Relaxed structures: amorphous SiO2/HfO2 with an oxide layer of 75% C and 25% Sc

Each slab has the added oxide between SiO2 below and HfO2 above. Learned potentials melted, quenched and relaxed it. DFT then relaxed only its middle, for up to 12 steps.

A slab (C6Hf24O111Sc2Si24), relaxed in r2SCAN:
167
Lattice="10.5 0 0 0 10.5 0 0 0 30" pbc="T T F"
O 7.322 1.73 5.282
O 6.641 9.567 5.362
O 9.236 10.458 5.391
O 7.495 7.1 5.548
O 0.609 8.67 5.507
O 7.77 4.581 5.6
Si 7.697 0.242 5.834
O 1.306 0.767 5.75
O 10.034 6.24 5.813
O 4.83 7.526 5.949
O 2.22 6.694 6.007
Si 0.179 10.134 6.045
Si 6.352 8.117 6.094
O 3.028 2.708 6.221
Si 7.357 3.101 6.188
Si 8.454 5.959 6.19
O 4.219 4.967 6.31
Si 0.727 7.261 6.308
Si 3.73 6.478 6.574
O 5.844 3.1 6.806
Si 1.938 1.7 6.923
Si 4.263 3.494 6.977
O 8.655 2.882 7.117
O 7.672 0.173 7.468
O 0.671 2.4 7.723
O 6.643 8.289 7.677
O 0.143 10.117 7.675
O 8.443 6.073 7.823
O 0.541 7.594 7.908
O 2.887 0.908 8.009
O 3.634 6.554 8.172
Si 9.725 2.888 8.305
Si 7.491 9.409 8.477
O 3.903 3.24 8.569
Si 0.024 8.908 8.756
O 10.012 4.357 8.939
O 8.915 8.851 9.064
Si 3.445 1.842 9.233
Si 8.66 5.267 9.163
O 9.246 1.884 9.508
Si 3.87 6.116 9.725
O 6.44 9.797 9.666
O 7.643 4.176 9.789
O 5.475 6.366 9.843
O 4.71 1.266 10.036
O 1.039 9.327 9.967
O 2.124 2.176 10.088
O 8.229 6.501 10.336
O 2.743 7.056 10.377
O 3.759 9.507 10.604
Si 5.21 10.321 10.641
O 3.655 4.779 10.695
O 0.218 6.739 10.992
Si 9.121 1.563 11.112
Si 6.514 6.472 11.052
Si 2.209 9.552 11.133
O 8.773 0.068 11.507
Si 7.806 4.091 11.452
Si 1.613 1.956 11.594
Si 1.71 6.951 11.606
Si 9.312 6.509 11.733
O 0.02 2.101 11.769
O 7.945 2.542 11.795
O 6.388 7.807 11.827
O 6.595 5.078 11.912
O 2.012 0.434 11.96
O 9.145 4.894 11.992
O 5.882 10.405 12.088
Si 3.127 4.529 12.239
O 1.869 8.414 12.263
O 2.393 3.083 12.444
Sc 7.555 9.323 12.469
O 2.027 5.703 12.55
O 8.855 7.611 12.734
O 4.232 4.604 13.391
O 5.013 2.017 13.681
C 5.95 1.407 13.991
O 6.907 0.891 14.394
O 9.291 9.925 14.371
O 6.777 8.497 14.604
C 10.414 10.153 14.578
O 8.493 3.737 14.769
O 1.015 10.412 14.804
C 7.082 7.457 15.04
Hf 3.881 3.797 15.198
O 2.001 3.788 15.415
C 9.011 3.027 15.514
O 7.374 6.441 15.505
O 1.183 6.917 15.658
O 3.841 9.319 15.91
O 9.524 2.295 16.271
O 4.413 2.233 16.359
O 3.971 5.223 16.542
C 0.285 7.116 16.482
C 3.168 9.868 16.657
O 10.32 8.256 16.844
Sc 1.767 5.039 16.865
O 10.335 6.019 17.113
O 2.495 10.435 17.425
O 9.524 0.291 18.201
O 2.379 6.566 18.237
Hf 4.257 2.302 18.264
O 2.881 3.815 18.33
O 0.368 3.79 18.4
O 5.514 3.817 18.521
O 8.274 3.763 18.474
O 5.482 7.099 18.529
O 8.363 7.1 18.514
Hf 4.22 5.576 18.648
Hf 9.429 8.875 18.646
O 4.963 0.385 18.742
Hf 9.561 2.138 18.824
Hf 9.388 5.366 18.884
O 2.766 1.777 19.786
O 7.74 9.153 19.776
O 7.885 1.829 19.944
Hf 6.81 7.171 19.928
Hf 6.6 0.267 20.045
Hf 1.697 3.634 20.011
Hf 6.82 3.747 20.046
O 2.666 8.836 20.022
Hf 1.766 7.084 20.068
O 0.076 8.369 20.096
Hf 3.549 10.465 20.245
O 7.975 5.445 20.345
O 2.89 5.365 20.379
O 0.271 5.481 20.396
O 0.133 2.223 20.476
O 5.509 5.451 20.495
O 5.417 2.015 20.573
O 5.278 9.222 20.621
O 1.432 0.227 22.166
O 6.681 0.227 22.156
O 1.431 3.725 22.163
O 6.679 3.73 22.156
O 1.432 7.23 22.162
O 6.68 7.226 22.154
O 4.153 0.23 22.349
O 4.15 3.728 22.348
O 9.406 0.228 22.356
O 9.405 3.729 22.356
O 4.154 7.228 22.356
O 9.403 7.231 22.351
Hf 0.021 1.979 22.648
Hf 5.27 1.98 22.635
Hf 0.018 5.481 22.641
Hf 5.267 5.477 22.637
Hf 0.022 8.978 22.647
Hf 5.27 8.98 22.636
Hf 2.688 0.227 23.747
Hf 7.934 0.226 23.742
Hf 2.683 3.726 23.746
Hf 7.931 3.728 23.742
Hf 2.683 7.228 23.746
Hf 7.931 7.227 23.741
O 1.389 1.979 24.123
O 6.637 1.98 24.109
O 1.386 5.482 24.114
O 6.633 5.479 24.113
O 1.392 8.977 24.121
O 6.638 8.979 24.11
O 3.833 1.978 24.165
O 9.078 1.978 24.169
O 3.828 5.474 24.166
O 9.076 5.48 24.165
O 3.834 8.981 24.165
O 9.08 8.976 24.169

A slab (C6Hf24O111Sc2Si24), relaxed in r2SCAN:
167
Lattice="10.5 0 0 0 10.5 0 0 0 30" pbc="T T F"
O 2.17 0.05 5.3
O 4.675 0.869 5.325
O 9.89 1.242 5.259
O 7.197 1.579 5.502
O 4.207 8.718 5.661
O 5.341 3.475 5.78
Si 3.661 10.243 5.929
Si 0.76 0.581 5.952
Si 5.706 1.906 6.045
O 4.379 6.017 6.039
O 2.787 3.875 6.141
Si 8.631 1.666 6.252
Si 4.265 4.461 6.494
Si 4.683 7.5 6.651
O 0.191 9.733 6.659
O 8.65 3.185 6.841
O 0.354 4.46 6.81
O 1.183 1.843 6.877
O 6.298 7.531 6.913
Si 1.56 3.396 7.089
O 8.454 5.859 7.216
Si 9.352 4.511 7.445
O 8.646 0.603 7.494
O 3.704 10.429 7.555
O 5.608 1.663 7.662
Si 7.62 7.162 7.8
O 8.622 8.437 7.797
Si 9.533 9.768 7.801
O 3.813 7.754 8.007
O 4.452 4.374 8.118
Si 4.726 0.668 8.585
O 2.054 3.38 8.634
O 9.582 4.357 9.041
Si 3.591 3.387 9.191
O 10.288 9.958 9.242
O 7.24 7.231 9.313
O 3.949 1.803 9.423
Si 3.554 7.024 9.407
O 2.09 6.257 9.516
O 5.366 10.037 9.563
O 4.868 6.194 9.831
Si 8.689 4.55 10.448
Si 6.295 6.62 10.429
O 3.146 8.03 10.636
O 3.862 3.895 10.696
O 7.223 5.33 10.762
Si 0.319 9.763 10.759
O 8.171 3.078 10.92
Si 1.776 7.13 10.909
O 0.53 8.151 11.007
O 1.721 0.038 11.102
Si 5.575 9.497 11.107
O 5.93 7.907 11.355
O 9.686 5.264 11.513
O 6.976 10.176 11.547
O 9.634 10.266 11.767
O 4.307 9.939 12
Si 4.196 3.202 12.134
O 1.901 6.191 12.182
Si 2.893 0.233 12.262
O 3.438 1.78 12.306
Si 7.481 2.994 12.41
O 5.833 3.123 12.408
Si 8.218 0.065 12.466
O 7.934 1.556 12.968
Si 9.757 4.855 13.111
O 0.728 4.093 13.214
O 3.464 4.2 13.175
O 8.347 4.028 13.345
Si 2.086 5.039 13.323
O 2.184 10.248 13.644
O 8.096 9.743 13.921
O 9.843 6.027 14.21
O 5.593 7.265 14.613
O 9.889 0.315 14.744
O 2.136 5.819 14.715
C 5.373 8.385 14.848
C 8.746 10.276 14.956
O 5.129 9.508 15.102
Sc 1.09 9.772 15.175
O 6.93 2.483 15.698
O 2.32 3.23 15.701
Hf 0.602 6.604 15.668
O 5.005 4.705 15.94
C 2.098 2.147 16.003
C 5.904 2.063 16.003
O 2.151 8.257 16.04
O 10.103 8.38 15.969
O 8.218 10.235 16.09
O 9.912 2.852 16.215
O 1.873 1.029 16.294
O 4.867 1.608 16.294
C 4.137 5.076 16.611
C 9.256 3.147 17.123
O 3.28 5.434 17.311
O 0.471 5.571 17.274
Hf 9.021 8.94 17.647
O 7.16 8.363 17.887
Hf 2.589 8.67 17.908
O 8.56 3.421 18.031
O 0.863 9.694 18.233
O 3.918 10.116 18.19
O 5.625 3.151 18.434
O 2.905 2.799 18.52
O 4.262 7.526 18.556
Hf 4.457 1.562 18.777
O 9.528 7.255 18.818
O 9.004 0.013 18.957
Hf 5.667 8.957 19.114
Hf 0.627 5.806 19.221
O 6.106 0.395 19.337
O 1.824 7.493 19.372
O 0.364 3.676 19.477
Hf 0.286 10.476 20.049
O 7.527 5.167 20.1
Hf 5.937 3.818 20.201
Hf 2.25 3.084 20.312
O 2.256 5.202 20.303
O 1.834 1.14 20.365
Hf 9.04 3.579 20.394
Hf 3.528 6.877 20.384
Hf 8.359 7.114 20.427
Sc 7.745 0.384 20.53
O 7.363 2.44 20.482
O 7.209 8.727 20.511
O 4.464 2.299 20.691
O 9.747 1.667 20.875
O 4.819 5.393 20.86
O 9.859 5.524 20.875
O 4.555 8.599 20.851
O 9.981 8.837 20.928
O 3.32 0.092 22.508
O 8.57 0.089 22.501
O 3.329 3.585 22.507
O 8.58 3.579 22.503
O 3.322 7.094 22.511
O 8.574 7.089 22.504
O 0.598 0.09 22.702
O 5.848 0.088 22.703
O 0.607 3.586 22.695
O 5.857 3.587 22.695
O 0.6 7.088 22.702
O 5.849 7.09 22.705
Hf 4.736 1.839 22.99
Hf 9.986 1.838 22.987
Hf 4.74 5.336 22.991
Hf 9.991 5.334 22.986
Hf 4.733 8.84 22.996
Hf 9.985 8.839 22.988
Hf 2.069 0.09 24.092
Hf 7.321 0.087 24.088
Hf 2.073 3.587 24.089
Hf 7.324 3.584 24.086
Hf 2.071 7.089 24.093
Hf 7.324 7.087 24.088
O 0.922 1.842 24.517
O 3.364 1.839 24.465
O 6.174 1.84 24.516
O 8.614 1.833 24.461
O 0.927 5.336 24.515
O 3.368 5.338 24.46
O 6.179 5.335 24.516
O 8.619 5.333 24.454
O 0.922 8.839 24.515
O 3.362 8.844 24.468
O 6.175 8.838 24.518
O 8.614 8.839 24.459

A slab (C6Hf24O111Sc2Si24), relaxed in r2SCAN:
167
Lattice="10.5 0 0 0 10.5 0 0 0 30" pbc="T T F"
O 2.688 8.373 5.246
O 8.114 7.74 5.343
O 5.634 8.903 5.286
O 8.917 5.226 5.578
O 0.233 7.231 5.567
O 9.83 2.774 5.79
O 2.514 5.866 5.916
Si 4.132 8.754 5.948
O 7.098 3.295 5.994
Si 9.237 6.753 6.006
O 1.936 1.716 6.066
Si 1.753 7.309 6.093
Si 7.04 8.724 6.09
O 4.945 4.82 6.236
O 4.581 2.198 6.255
Si 8.638 3.799 6.291
O 7.721 10.191 6.309
Si 0.407 1.832 6.618
O 3.812 10.216 6.556
O 10.269 0.332 6.662
Si 5.612 3.394 6.66
Si 3.354 1.25 6.767
Si 3.883 5.871 6.811
O 4.424 7.41 6.836
Si 8.854 0.055 7.421
O 9.16 6.843 7.629
O 6.888 8.104 7.611
O 1.863 7.658 7.713
O 8.757 3.938 7.918
O 0.353 2.418 8.156
O 3.043 1.366 8.335
O 8.46 1.379 8.271
O 5.71 3.415 8.264
O 3.432 5.638 8.366
Si 8.254 7.881 8.483
O 9.001 9.326 8.466
Si 9.342 2.672 8.749
Si 2.546 6.866 8.991
Si 5.496 3.424 9.842
Si 3.207 1.513 9.922
O 1.358 6.199 9.872
O 8.052 7.356 9.981
O 3.432 7.78 10.009
O 4.129 0.247 10.342
O 3.987 2.921 10.283
O 9.313 2.912 10.339
O 6.492 2.289 10.442
O 5.866 4.884 10.408
O 0.391 8.516 10.639
O 1.888 1.401 10.841
O 9.499 0.375 10.912
Si 0.796 7.011 11.152
O 6.493 10.221 11.336
Si 8.49 7.145 11.538
Si 9.393 1.868 11.574
Si 3.556 7.625 11.641
Si 10.1 9.541 11.622
Si 6.674 1.324 11.706
O 9.916 6.331 11.668
Si 4.883 10.296 11.676
Si 5.874 5.482 11.934
O 4.656 6.544 12.037
O 7.271 6.31 12.209
O 2.072 7.206 12.171
O 8.86 8.618 12.194
O 4.115 9.035 12.291
Si 1.422 1.157 12.417
O 8.009 1.799 12.455
O 0.133 2.177 12.544
O 5.213 1.241 12.555
O 0.755 10.159 12.61
O 5.54 4.239 12.887
O 2.613 1.469 13.425
Sc 4.142 2.965 13.429
O 2.636 3.885 14.33
O 1.044 5.47 14.716
O 10.296 8.306 14.724
O 8.482 5.803 14.962
C 1.671 4.491 15.059
O 4.585 2.209 15.233
O 9.401 2.383 15.357
C 0.654 7.992 15.424
O 4.037 9.76 15.378
C 7.812 6.559 15.514
C 4.198 8.617 15.508
O 4.367 7.471 15.586
C 8.963 1.369 15.687
Sc 2.447 1.937 15.808
O 8.505 0.341 15.993
O 7.12 7.348 16.04
O 1.531 7.684 16.131
C 5.493 2.249 16.181
O 1.468 3.794 16.189
O 1.347 0.518 16.259
O 6.029 3.36 16.453
O 5.734 1.16 16.766
O 2.915 2.131 17.838
O 0.231 5.714 18.081
O 2.72 5.683 18.14
O 5.529 5.72 18.098
O 8.014 5.673 18.07
O 0.21 9.061 18.081
O 5.514 9.086 18.069
O 7.992 9.113 18.125
Hf 1.323 0.285 18.248
O 0.294 2.202 18.162
O 7.802 2.166 18.218
O 2.719 9.116 18.163
Hf 6.798 0.258 18.347
Hf 6.794 4.054 18.337
Hf 1.323 4.008 18.356
Hf 1.427 7.399 18.491
Hf 6.643 7.412 18.469
O 5.183 0.58 19.549
O 5.164 3.671 19.471
Hf 3.854 2.119 19.637
Hf 9.323 2.162 19.615
Hf 4.085 5.631 19.565
Hf 9.335 5.684 19.632
Hf 9.339 9.132 19.633
Hf 4.085 9.176 19.58
O 10.382 0.387 19.793
O 10.408 3.948 19.867
O 5.18 7.406 19.896
O 2.631 0.435 20.035
O 2.629 3.861 20.022
O 10.475 7.399 19.951
O 7.883 0.35 20.083
O 7.886 3.976 20.076
O 2.691 7.39 20.089
O 7.904 7.378 20.078
O 9.048 2.149 21.742
O 3.797 2.157 21.739
O 3.803 5.649 21.74
O 9.052 5.652 21.739
O 3.802 9.147 21.742
O 9.051 9.149 21.741
O 1.272 2.15 21.937
O 6.522 2.151 21.936
O 1.278 5.652 21.931
O 6.527 5.652 21.939
O 6.525 9.149 21.933
O 1.275 9.151 21.937
Hf 2.388 0.401 22.226
Hf 7.639 0.401 22.226
Hf 2.39 3.901 22.224
Hf 7.639 3.901 22.225
Hf 2.394 7.402 22.225
Hf 7.643 7.401 22.226
Hf 10.302 2.149 23.325
Hf 5.051 2.151 23.323
Hf 5.056 5.65 23.325
Hf 10.309 5.65 23.321
Hf 5.059 9.149 23.323
Hf 10.306 9.148 23.325
O 3.762 0.406 23.694
O 6.202 0.399 23.748
O 9.011 0.401 23.698
O 0.952 3.901 23.747
O 3.759 3.904 23.7
O 6.201 3.899 23.75
O 9.012 3.904 23.696
O 0.958 7.399 23.748
O 3.767 7.4 23.699
O 9.018 7.402 23.699
O 0.952 0.399 23.753
O 6.208 7.402 23.751

A slab (C6Hf24O111Sc2Si24), relaxed in r2SCAN:
167
Lattice="10.5 0 0 0 10.5 0 0 0 30" pbc="T T F"
O 8.064 9.692 5.215
O 6.904 7.275 5.457
O 8.141 2.042 5.657
O 1.685 6.778 5.726
O 9.667 7.594 5.731
O 1.143 9.414 5.72
O 4.306 6.373 5.853
Si 8.178 8.204 5.921
O 1.596 1.596 6.034
O 2.412 4.269 6.095
Si 8.206 0.493 6.21
Si 0.683 7.931 6.254
O 10.346 3.455 6.409
Si 2.838 5.842 6.38
Si 5.647 7.048 6.509
Si 0.858 0.258 6.602
O 9.749 0.4 6.724
Si 1.409 3.101 6.667
Si 8.802 3.103 6.733
O 8.108 4.556 6.908
O 5.395 8.51 7.238
O 6.993 0.261 7.305
O 7.948 8.412 7.541
O 6.148 6.028 7.657
O 0.767 7.976 7.885
O 2.857 6.079 7.974
Si 6.639 9.309 7.974
O 8.52 2.298 8.13
O 1.36 10.481 8.125
Si 7.375 5.182 8.226
O 1.627 2.932 8.254
Si 0.899 9.18 8.976
O 8.523 5.917 9.123
O 6.852 3.969 9.159
Si 7.708 2.629 9.491
Si 3.323 5.967 9.54
O 6.274 9.146 9.521
O 3.516 4.33 9.64
Si 2.292 3.254 9.684
O 9.953 9.453 9.685
O 4.534 7.057 9.78
O 1.974 9.042 10.193
O 6.647 1.677 10.321
O 2.829 1.858 10.325
Si 5.71 7.907 10.464
O 8.906 2.838 10.559
O 2.145 6.355 10.564
O 1.122 3.766 10.7
Si 8.393 6.322 10.685
O 6.918 6.918 10.832
O 9.544 7.347 11.166
Si 9.605 8.965 11.186
O 8.178 9.477 11.704
O 8.486 5.125 11.753
Si 1.89 9.234 11.812
Si 3.112 1.63 11.896
Si 6.241 1.849 11.903
O 5.503 8.76 11.856
Si 8.69 3.555 11.982
O 4.657 2.087 12.152
Si 2.606 6.311 12.172
O 0.299 9.474 12.166
O 2.771 0.061 12.266
Si 1.087 3.798 12.321
O 4.059 5.809 12.387
Si 6.794 9.484 12.523
O 7.27 2.955 12.581
O 2.348 7.912 12.621
O 6.49 0.533 12.806
O 2.133 2.603 12.797
O 10.067 3.38 12.832
O 1.45 5.281 12.87
O 7.043 8.834 14.01
O 8.623 6.311 14.498
C 9.699 6.688 14.75
C 3.4 9.674 14.925
O 4.541 9.894 14.899
O 4.642 2.868 15.006
O 2.287 9.464 15.02
C 5.537 3.58 15.11
O 0.23 7.067 15.053
O 6.458 4.279 15.291
O 1.02 3.456 15.489
O 5.53 6.965 15.523
Sc 6.474 9.12 15.691
C 1.627 2.531 15.759
O 2.229 1.587 16.049
O 6.774 0.635 16.111
C 4.524 6.863 16.316
Sc 7.237 6.112 16.405
O 3.926 5.773 16.547
O 8.945 0.62 16.703
C 7.75 1.115 16.743
O 7.952 8.026 16.837
O 4.221 8.007 16.891
O 8.652 5.055 17.017
O 7.618 2.062 17.642
O 5.901 6.015 18.194
O 2.679 3.136 18.333
Hf 9.398 8.353 18.335
O 0.257 6.671 18.419
O 0.081 10.082 18.411
O 2.772 10.2 18.441
O 5.179 3.099 18.473
O 5.288 10.29 18.494
Hf 3.939 4.84 18.597
O 10.228 3.103 18.651
Hf 9.276 1.212 18.751
Hf 3.834 1.458 18.775
Hf 9.415 5.064 18.765
Hf 3.959 8.614 18.82
O 3.201 6.732 18.862
O 8.162 9.763 19.104
O 8.38 6.954 19.389
O 7.764 4.576 19.875
Hf 6.467 3.084 19.997
Hf 1.325 3.162 19.973
Hf 6.6 6.39 19.978
Hf 1.336 10.118 20.014
Hf 6.539 10.284 20.037
O 7.731 1.514 20.141
O 2.519 4.817 20.134
Hf 1.515 6.697 20.056
O 2.5 1.444 20.254
O 5.548 8.311 20.274
O 0.041 8.395 20.426
O 2.603 8.524 20.37
O 10.487 1.28 20.47
O 5.155 1.398 20.477
O 5.201 4.848 20.453
O 0.082 4.94 20.518
O 1.151 3.124 22.133
O 6.407 3.121 22.141
O 1.156 6.62 22.132
O 6.407 6.614 22.137
O 1.151 10.117 22.132
O 6.401 10.124 22.139
O 3.877 3.12 22.326
O 9.127 3.124 22.337
O 3.879 6.62 22.334
O 9.128 6.624 22.329
O 3.875 10.123 22.334
O 9.121 10.12 22.324
Hf 4.992 1.372 22.624
Hf 10.237 1.37 22.613
Hf 4.994 4.87 22.62
Hf 10.242 4.875 22.618
Hf 4.99 8.372 22.62
Hf 10.241 8.374 22.614
Hf 2.404 3.12 23.716
Hf 7.655 3.121 23.727
Hf 2.404 6.619 23.72
Hf 7.657 6.621 23.722
Hf 2.401 10.12 23.719
Hf 7.655 10.12 23.721
O 1.104 1.37 24.085
O 3.546 1.375 24.145
O 6.358 1.375 24.1
O 8.8 1.366 24.14
O 1.106 4.876 24.095
O 3.548 4.866 24.14
O 6.358 4.87 24.099
O 8.802 4.876 24.145
O 1.108 8.372 24.089
O 3.549 8.37 24.145
O 6.36 8.37 24.091
O 8.802 8.373 24.142

A slab (C6Hf24O111Sc2Si24), relaxed in r2SCAN:
167
Lattice="10.5 0 0 0 10.5 0 0 0 30" pbc="T T F"
O 3.106 8.949 5.218
O 0.48 10.253 5.247
O 5.95 8.423 5.37
O 4.925 0.256 5.699
O 8.492 9.428 5.806
O 8.967 1.576 5.948
Si 4.584 9.181 5.896
Si 1.683 9.349 5.941
O 7.892 6.78 6.045
Si 9.61 0.079 6.126
Si 7.364 8.308 6.214
O 0.907 7.991 6.335
O 6.48 2.259 6.462
O 8.209 4.13 6.638
O 10.202 5.732 6.757
Si 5.309 1.259 6.903
Si 8.014 2.541 6.87
Si 8.597 5.654 6.988
O 3.987 2.076 7.271
O 2.145 10.183 7.253
Si 0.682 6.831 7.413
O 4.511 8.769 7.49
O 10.131 0.107 7.683
O 2.105 6.207 7.785
O 7.072 8.589 7.797
Si 1.116 0.447 8.246
O 5.833 0.377 8.166
O 1.533 2.036 8.232
O 8.243 2.182 8.442
Si 5.747 9.278 8.436
Si 3.064 2.583 8.47
O 3.358 4.165 8.537
O 8.265 6.064 8.538
O 0.012 7.313 8.818
Si 2.675 5.5 9.104
O 6.016 3.492 9.361
Si 7.064 2.412 9.529
Si 9.273 6.651 9.674
O 1.222 10.402 9.748
O 3.529 1.874 9.834
O 3.609 6.554 9.919
O 5.649 8.967 9.995
O 1.569 4.971 10.191
O 9.393 5.346 10.663
O 8.927 7.883 10.681
O 7.172 1.448 10.81
O 2.065 8.353 11.127
Si 1.685 9.922 11.207
Si 3.384 1.919 11.426
Si 3.187 7.206 11.359
Si 5.71 8.742 11.603
O 2.797 0.449 11.809
Si 1.849 4.665 11.773
O 2.531 3.203 11.931
Si 6.218 1.264 12.147
O 4.838 2.066 12.077
O 6.854 7.752 12.127
O 4.375 8.002 12.068
Si 8.45 7.835 12.242
O 0.461 10.021 12.221
Si 9.467 5.075 12.268
O 2.705 5.957 12.287
O 5.907 10.186 12.3
O 0.484 4.647 12.616
O 8.552 3.847 12.792
O 9.058 6.504 12.944
O 8.773 9.171 13.11
O 9.453 1.359 13.254
Si 9.891 10.319 13.338
O 6.966 1.84 13.433
Si 8.404 2.522 13.743
O 5.151 8.65 14.752
O 2.228 7.957 14.883
O 10.47 10.08 14.882
O 7.042 6.389 15.017
C 5.019 9.76 15.011
O 4.886 0.401 15.243
C 1.589 7.021 15.151
O 8.546 2.808 15.299
O 4.208 5.415 15.255
O 0.915 6.111 15.409
O 1.009 1.364 15.734
O 4.968 3.357 15.706
C 4.027 4.303 15.685
C 0.147 0.468 15.846
C 6.775 5.834 15.985
O 2.871 3.899 16.212
O 9.898 0.352 16.886
O 6.558 5.269 16.987
Hf 5.124 1.939 17.108
O 6.907 1.116 17.187
Sc 8.726 2.227 17.166
O 3.26 1.273 17.346
Hf 1.76 2.733 17.334
O 10.409 3.479 17.501
O 6.087 8.829 17.469
O 3.876 8.948 17.506
C 4.955 8.318 17.774
O 4.91 7.188 18.415
O 5.206 3.224 18.675
O 8.173 3.518 18.717
O 1.026 6.255 18.721
O 8.604 8.921 18.747
O 1.223 1.067 18.811
Hf 6.989 10.188 18.844
O 8.431 6.059 18.949
O 1.415 9.018 18.878
Hf 3.016 10.308 18.886
O 5.055 0.552 18.967
O 8.644 0.985 18.984
Hf 10.121 4.935 19.018
O 2.084 3.526 19.15
Sc 6.711 4.78 19.228
Hf 10.216 10.059 19.256
Hf 1.405 7.385 20.266
Hf 8.392 7.532 20.326
O 6.585 8.704 20.271
O 3.528 8.96 20.324
Hf 5.154 2.077 20.382
Hf 1.327 2.28 20.456
Hf 8.417 2.369 20.455
O 10.152 3.474 20.485
Hf 4.849 7.517 20.495
O 3.189 1.243 20.712
O 10.171 8.635 20.675
O 6.788 0.895 20.781
O 6.673 3.442 20.775
O 6.582 6.178 20.805
O 10.227 0.9 20.909
O 10.2 6.137 20.883
O 3.182 6.332 20.871
O 1.442 2.105 22.522
O 4.943 2.104 22.526
O 8.443 2.106 22.525
O 1.444 7.357 22.531
O 4.943 7.352 22.528
O 8.447 7.357 22.528
O 1.447 4.829 22.721
O 4.946 4.826 22.722
O 8.447 4.829 22.725
O 1.446 10.077 22.724
O 4.947 10.076 22.72
O 8.445 10.077 22.722
Hf 3.197 0.69 23.006
Hf 6.697 0.692 23.009
Hf 10.195 0.692 23.006
Hf 3.197 5.943 23.011
Hf 6.696 5.941 23.01
Hf 10.196 5.944 23.013
Hf 1.446 3.354 24.108
Hf 4.945 3.354 24.111
Hf 8.446 3.354 24.111
Hf 1.445 8.606 24.116
Hf 4.945 8.605 24.112
Hf 8.445 8.605 24.113
O 3.195 2.058 24.476
O 6.696 2.058 24.483
O 10.195 2.059 24.478
O 3.196 4.5 24.536
O 6.694 4.5 24.537
O 10.198 4.499 24.535
O 3.197 7.309 24.484
O 6.696 7.309 24.482
O 10.195 7.31 24.487
O 3.197 9.751 24.536
O 6.694 9.751 24.536
O 10.195 9.753 24.535
